Relaxed structures: P42/mnm SnO2(100) on P21/c Pb2O3(100)

3 cells of SnO2(100) on 1 of Pb2O3(100), with [01-1] along [010]; the film is strained by +0.7% and −3.8% in the plane and +2.1% along its normal. The learned potential PET-MAD placed the film on the substrate, for up to three pairs of terminations. DFT then relaxed up to 6 Å on each side of the interface, with the rest of the substrate held and the rest of the film rigid, and the same atoms of each slab alone.

The interface (96 O, 32 Pb and 24 Sn atoms), relaxed in r2SCAN+rVV10:
152
Lattice="5.6587 0 0 0 7.8235 0 0 0 60.48" pbc="T T F"
Pb 4.217 3.003 7.021
Pb 4.272 6.915 7.02
O 0.538 3.888 7.135
O 2.291 7.802 7.131
O 5.07 1.151 8.234
O 3.422 5.063 8.234
Pb 1.425 0.432 8.916
Pb 1.407 4.344 8.917
O 2.553 2.39 9.078
O 0.28 6.3 9.084
O 5.294 3.634 10.161
O 3.198 7.547 10.16
Pb 4.268 1.659 10.255
Pb 4.219 5.57 10.255
O 0.564 0.9 10.868
O 2.264 4.809 10.869
O 3.547 2.048 12.197
O 4.94 5.96 12.197
Pb 1.359 2.694 12.326
Pb 1.47 6.606 12.326
Pb 4.188 0.368 13.873
Pb 4.3 4.28 13.873
O 0.718 1.014 14.002
O 2.111 4.926 14.002
O 3.346 2.185 15.246
O 5.142 6.097 15.246
Pb 1.439 1.354 15.958
Pb 1.39 5.266 15.958
O 0.381 3.303 16.114
O 2.448 7.215 16.114
O 5.278 0.712 17.044
O 3.211 4.623 17.044
Pb 4.219 2.66 17.2
Pb 4.269 6.572 17.2
O 2.313 1.829 17.912
O 0.516 5.741 17.912
O 4.94 3 19.156
O 3.547 6.912 19.156
Pb 1.47 3.647 19.285
Pb 1.359 7.558 19.285
Pb 4.3 1.32 20.832
Pb 4.188 5.232 20.832
O 2.111 1.966 20.961
O 0.718 5.878 20.961
O 5.142 3.138 22.204
O 3.346 7.049 22.204
Pb 1.39 2.307 22.917
Pb 1.439 6.218 22.917
O 0.381 0.343 23.073
O 2.448 4.255 23.073
O 3.211 1.664 24.003
O 5.278 5.576 24.003
Pb 4.269 3.613 24.159
Pb 4.219 7.524 24.159
O 0.516 2.781 24.871
O 2.313 6.693 24.871
O 4.94 0.041 26.115
O 3.547 3.953 26.115
Pb 1.47 0.687 26.244
Pb 1.359 4.599 26.244
Pb 4.188 2.272 27.791
Pb 4.3 6.184 27.791
O 0.718 2.919 27.919
O 2.111 6.83 27.919
O 5.054 0.117 29.248
O 3.507 4.025 29.258
Pb 1.549 3.396 29.758
O 0.46 5.232 29.925
Pb 1.327 7.211 29.876
O 2.331 1.352 30.193
O 3.025 6.606 31.046
O 5.355 2.437 31.079
Pb 4.114 0.605 31.246
Pb 4.43 4.615 31.392
O 2.158 3.585 31.818
O 0.372 7.718 31.961
Pb 1.12 1.825 32.669
O 3.161 1.175 33.221
Pb 1.843 5.132 33.388
O 0.273 3.578 33.765
O 5.018 6.133 34.47
O 3.058 3.635 34.567
O 0.971 1.03 34.681
Sn 2.856 1.728 35.325
Sn 4.818 4.293 35.356
Sn 0.814 7.026 35.515
O 2.712 7.645 36.175
O 4.582 2.415 36.252
O 0.904 5.086 36.263
O 1.754 2.448 36.94
O 3.71 5.072 36.962
O 5.492 7.697 37.071
Sn 1.973 4.3 37.799
Sn 3.757 6.931 37.847
Sn 0.008 1.758 37.859
O 3.944 0.966 38.734
O 0.225 3.589 38.731
O 2.068 6.165 38.72
O 3.047 3.559 39.35
O 1.138 0.962 39.358
O 4.897 6.182 39.375
Sn 2.841 1.728 40.259
Sn 4.727 4.336 40.259
Sn 0.954 6.944 40.259
O 4.501 2.53 41.214
O 0.728 5.138 41.214
O 2.615 7.746 41.214
O 1.671 2.531 41.732
O 3.557 5.139 41.732
O 5.444 7.746 41.732
Sn 0.012 1.727 42.686
Sn 1.898 4.335 42.686
Sn 3.784 6.943 42.686
O 4.008 0.929 43.636
O 0.235 3.537 43.636
O 2.121 6.144 43.636
O 1.178 0.928 44.161
O 3.065 3.536 44.161
O 4.951 6.144 44.161
Sn 2.841 1.728 45.111
Sn 4.727 4.336 45.111
Sn 0.954 6.944 45.111
O 4.501 2.53 46.066
O 0.728 5.138 46.066
O 2.615 7.746 46.066
O 1.671 2.531 46.584
O 3.557 5.139 46.584
O 5.444 7.746 46.584
Sn 0.012 1.727 47.538
Sn 1.898 4.335 47.538
Sn 3.784 6.943 47.538
O 3.982 0.952 48.449
O 0.209 3.56 48.449
O 2.096 6.168 48.449
O 1.149 0.955 49.054
O 3.035 3.563 49.054
O 4.921 6.171 49.054
Sn 2.849 1.722 49.96
Sn 4.735 4.33 49.96
Sn 0.962 6.938 49.96
O 4.581 2.467 50.832
O 0.809 5.075 50.832
O 2.695 7.683 50.832
O 1.811 2.433 51.557
O 3.697 5.041 51.557
O 5.583 7.649 51.557
Sn 5.627 1.761 52.413
Sn 1.854 4.368 52.413
Sn 3.741 6.976 52.413
O 4.185 0.814 53.436
O 0.412 3.422 53.436
O 2.299 6.029 53.436

The strained slab of P42/mnm SnO2(100) alone (48 O and 24 Sn atoms), relaxed in r2SCAN+rVV10:
72
Lattice="5.6587 0 0 0 7.8235 0 0 0 33.6" pbc="T T F"
O 1.327 0.821 7.273
O 3.214 3.429 7.272
O 5.1 6.037 7.272
Sn 2.779 1.763 8.291
Sn 4.665 4.371 8.29
Sn 0.893 6.979 8.29
O 4.628 2.435 9.144
O 0.855 5.043 9.144
O 2.742 7.651 9.143
O 1.742 2.468 9.87
O 3.628 5.075 9.87
O 5.515 7.683 9.87
Sn 0.006 1.726 10.741
Sn 1.892 4.334 10.741
Sn 3.779 6.942 10.741
O 3.966 0.958 11.649
O 0.193 3.565 11.649
O 2.08 6.173 11.649
O 1.137 0.954 12.249
O 3.023 3.562 12.249
O 4.91 6.17 12.249
Sn 2.828 1.729 13.161
Sn 4.714 4.337 13.161
Sn 0.941 6.945 13.161
O 4.488 2.531 14.115
O 0.715 5.139 14.115
O 2.602 7.747 14.115
O 1.658 2.532 14.633
O 3.544 5.139 14.633
O 5.43 7.747 14.633
Sn 5.657 1.728 15.587
Sn 1.885 4.336 15.587
Sn 3.771 6.944 15.587
O 3.994 0.93 16.537
O 0.222 3.538 16.537
O 2.108 6.145 16.537
O 1.165 0.929 17.063
O 3.051 3.537 17.063
O 4.938 6.145 17.063
Sn 2.828 1.729 18.013
Sn 4.714 4.337 18.013
Sn 0.941 6.945 18.013
O 4.488 2.531 18.967
O 0.715 5.139 18.967
O 2.602 7.747 18.967
O 1.658 2.532 19.486
O 3.544 5.139 19.486
O 5.43 7.747 19.486
Sn 5.657 1.728 20.439
Sn 1.885 4.336 20.439
Sn 3.771 6.944 20.439
O 3.969 0.953 21.351
O 0.196 3.561 21.351
O 2.083 6.168 21.351
O 1.136 0.956 21.955
O 3.022 3.564 21.955
O 4.908 6.172 21.955
Sn 2.836 1.723 22.862
Sn 4.722 4.331 22.862
Sn 0.949 6.939 22.862
O 4.568 2.468 23.733
O 0.796 5.076 23.733
O 2.682 7.684 23.733
O 1.798 2.434 24.459
O 3.684 5.042 24.459
O 5.57 7.65 24.459
Sn 5.614 1.762 25.314
Sn 1.841 4.369 25.314
Sn 3.727 6.977 25.314
O 4.172 0.815 26.337
O 0.399 3.422 26.337
O 2.285 6.03 26.337
